Relaxed crystal structures

NaCaBN2 (Pnma), relaxed in r2SCAN:
{"group": "Pnma", "cell": {"a": 7.686, "b": 3.68, "c": 10.253}, "sites": [["Na", "4c", 0.3261, 0.25, 0.0944], ["Ca", "4c", 0.0154, 0.25, 0.8566], ["B", "4c", 0.6951, 0.25, 0.1252], ["N", "4c", 0.8091, 0.25, 0.0261], ["N", "4c", 0.09, 0.25, 0.2715]]}
